Relaxed surfaces of Ti3Pt23Mg2 (P2/m)

Miller indices refer to the conventional cell with roughly a = 6.2 Å, b = 3.9 Å, c = 17.6 Å, beta = 98.1°. A slab's termination, or an adsorbate's site, needn't be the most stable one. Unless it was free, the lattice is the bulk crystal's, which may come from another functional.

A (212) slab with OH added as an adsorbate (1 H, 8 Mg, 1 O, 92 Pt and 12 Ti atoms), relaxed in RPBE with the first 56 atoms held:
114
Lattice="10.2189 0 0 4.7898 18.9034 0 0 0 21.8242" pbc="T T F"
Mg 2.82 5.184 6.099
Pt 3.959 9.902 6.131
Mg 4.423 17.301 6.114
Pt 3.642 2.399 6.172
Pt 0.816 3.15 6.199
Pt 8.373 3.866 6.224
Pt 5.643 4.428 6.221
Pt 10.241 5.94 6.198
Pt 7.52 6.573 6.2
Pt 4.875 7.263 6.224
Pt 2.084 7.908 6.243
Pt 6.826 9.203 6.204
Pt 11.444 10.603 6.205
Pt 8.77 11.257 6.214
Pt 5.998 11.918 6.219
Pt 10.636 13.273 6.207
Pt 5.225 14.529 6.185
Pt 12.641 15.263 6.192
Pt 9.997 15.993 6.216
Pt 7.251 16.549 6.245
Pt 11.868 18.065 6.192
Pt 9.155 18.679 6.193
Pt 1.708 0.487 6.276
Pt 9.099 1.152 6.265
Pt 3.31 12.61 6.254
Ti 6.348 1.815 6.394
Ti 9.522 8.564 6.378
Ti 7.94 13.958 6.392
Pt 10.984 8.997 8.445
Pt 5.875 0.263 8.499
Ti 3.168 0.911 8.494
Pt 7.82 2.256 8.511
Pt 5.112 2.947 8.503
Pt 2.413 3.555 8.474
Mg 9.877 4.285 8.486
Pt 7.09 5.017 8.541
Pt 4.358 5.652 8.53
Pt 1.652 6.325 8.5
Pt 9.061 7.008 8.522
Ti 6.327 7.647 8.477
Pt 8.257 9.686 8.49
Pt 5.537 10.346 8.505
Pt 2.845 11.009 8.542
Pt 7.461 12.396 8.482
Ti 4.765 13.061 8.482
Pt 9.447 14.393 8.489
Pt 6.723 15.043 8.537
Pt 4.005 15.682 8.484
Mg 11.487 16.426 8.478
Pt 8.703 17.151 8.542
Pt 5.966 17.74 8.532
Pt 13.48 18.462 8.543
Pt 0.449 1.535 8.565
Pt 3.645 8.308 8.555
Pt 10.332 11.712 8.59
Pt 12.255 13.694 8.55
Pt 7.84 8.102 10.734
Pt 7.507 18.275 10.748
Pt 7.506 0.653 10.825
Pt 4.692 1.344 10.76
Pt 1.988 2.076 10.789
Pt 9.469 2.662 10.778
Mg 6.686 3.396 10.834
Pt 3.947 4.131 10.836
Pt 1.23 4.772 10.785
Pt 8.726 5.424 10.833
Pt 5.916 6.122 10.772
Ti 3.192 6.751 10.843
Pt 10.712 7.419 10.841
Pt 5.107 8.805 10.783
Pt 2.416 9.466 10.817
Pt 9.914 10.128 10.832
Pt 4.309 11.504 10.769
Ti 11.845 12.166 10.843
Pt 9.106 12.805 10.796
Pt 6.3 13.489 10.82
Pt 3.596 14.162 10.787
Pt 11.078 14.796 10.768
Mg 8.294 15.532 10.821
Pt 5.537 16.261 10.849
Pt 13.056 16.866 10.793
Ti 14.983 18.899 10.814
Pt 7.186 10.815 10.878
Pt 10.398 17.576 10.916
Ti 10.233 5.855 12.93
Ti 8.647 11.25 12.945
Pt 1.465 0.429 13.039
Pt 9.02 18.688 13.039
Pt 9.025 1.136 13.103
Pt 6.292 1.781 13.07
Pt 10.922 3.269 13.08
Pt 8.18 3.833 13.102
Pt 5.534 4.554 13.13
Pt 2.727 5.286 13.139
Pt 7.535 6.545 13.117
Pt 4.644 7.203 13.071
Pt 12.172 7.895 13.104
Pt 9.402 8.558 13.108
Pt 6.726 9.21 13.123
Pt 11.345 10.607 13.118
Pt 5.867 11.902 13.082
Pt 13.291 12.547 13.094
Pt 10.643 13.229 13.113
Pt 7.925 13.863 13.127
Pt 12.539 15.37 13.06
Pt 9.773 15.914 13.06
Pt 7.128 16.651 13.12
Pt 14.544 17.418 13.117
Mg 3.525 2.524 13.206
Pt 3.99 9.909 13.191
Mg 5.127 14.623 13.225
Ti 11.879 17.991 13.369
O 11.646 17.937 15.159
H 11.058 17.484 15.782

A (212) slab (8 Mg, 92 Pt and 12 Ti atoms), relaxed in RPBE with the first 56 atoms held:
112
Lattice="10.2189 0 0 4.7898 18.9034 0 0 0 21.8242" pbc="T T F"
Mg 2.82 5.184 6.099
Pt 3.959 9.902 6.131
Mg 4.423 17.301 6.114
Pt 3.642 2.399 6.172
Pt 0.816 3.15 6.199
Pt 8.373 3.866 6.224
Pt 5.643 4.428 6.221
Pt 10.241 5.94 6.198
Pt 7.52 6.573 6.2
Pt 4.875 7.263 6.224
Pt 2.084 7.908 6.243
Pt 6.826 9.203 6.204
Pt 11.444 10.603 6.205
Pt 8.77 11.257 6.214
Pt 5.998 11.918 6.219
Pt 10.636 13.273 6.207
Pt 5.225 14.529 6.185
Pt 12.641 15.263 6.192
Pt 9.997 15.993 6.216
Pt 7.251 16.549 6.245
Pt 11.868 18.065 6.192
Pt 9.155 18.679 6.193
Pt 1.708 0.487 6.276
Pt 9.099 1.152 6.265
Pt 3.31 12.61 6.254
Ti 6.348 1.815 6.394
Ti 9.522 8.564 6.378
Ti 7.94 13.958 6.392
Pt 10.984 8.997 8.445
Pt 5.875 0.263 8.499
Ti 3.168 0.911 8.494
Pt 7.82 2.256 8.511
Pt 5.112 2.947 8.503
Pt 2.413 3.555 8.474
Mg 9.877 4.285 8.486
Pt 7.09 5.017 8.541
Pt 4.358 5.652 8.53
Pt 1.652 6.325 8.5
Pt 9.061 7.008 8.522
Ti 6.327 7.647 8.477
Pt 8.257 9.686 8.49
Pt 5.537 10.346 8.505
Pt 2.845 11.009 8.542
Pt 7.461 12.396 8.482
Ti 4.765 13.061 8.482
Pt 9.447 14.393 8.489
Pt 6.723 15.043 8.537
Pt 4.005 15.682 8.484
Mg 11.487 16.426 8.478
Pt 8.703 17.151 8.542
Pt 5.966 17.74 8.532
Pt 13.48 18.462 8.543
Pt 0.449 1.535 8.565
Pt 3.645 8.308 8.555
Pt 10.332 11.712 8.59
Pt 12.255 13.694 8.55
Pt 7.841 8.1 10.734
Ti 10.213 -0.001 10.833
Pt 7.511 0.645 10.826
Pt 4.695 1.349 10.781
Pt 1.99 2.072 10.791
Pt 9.471 2.662 10.781
Mg 6.686 3.387 10.846
Pt 3.95 4.129 10.838
Pt 1.232 4.77 10.787
Pt 8.725 5.419 10.836
Pt 5.918 6.119 10.772
Ti 3.192 6.751 10.842
Pt 10.712 7.417 10.841
Pt 5.11 8.804 10.782
Pt 2.417 9.466 10.817
Pt 9.916 10.128 10.832
Pt 4.31 11.505 10.769
Ti 11.846 12.165 10.846
Pt 9.111 12.805 10.801
Pt 6.301 13.488 10.822
Pt 3.599 14.161 10.797
Pt 11.083 14.795 10.781
Mg 8.296 15.527 10.836
Pt 5.54 16.258 10.848
Pt 13.06 16.865 10.816
Pt 10.352 17.555 10.821
Pt 7.507 18.277 10.758
Pt 7.188 10.815 10.879
Ti 10.234 5.855 12.93
Ti 8.652 11.252 12.946
Ti 11.832 17.997 12.929
Pt 1.459 0.425 13.047
Pt 9.018 1.137 13.134
Pt 6.305 1.751 13.127
Pt 10.925 3.266 13.077
Pt 8.176 3.821 13.108
Pt 5.533 4.554 13.132
Pt 2.731 5.286 13.139
Pt 7.541 6.541 13.117
Pt 4.646 7.205 13.069
Pt 12.174 7.896 13.103
Pt 9.405 8.56 13.108
Pt 6.73 9.209 13.121
Pt 11.346 10.611 13.117
Pt 5.872 11.903 13.082
Pt 13.297 12.549 13.097
Pt 10.652 13.241 13.12
Pt 7.93 13.871 13.124
Pt 12.527 15.391 13.099
Pt 9.795 15.945 13.096
Pt 7.137 16.664 13.124
Pt 9.07 18.665 13.058
Mg 3.534 2.514 13.214
Pt 3.995 9.909 13.191
Mg 5.133 14.629 13.23
Pt 14.53 17.419 13.15
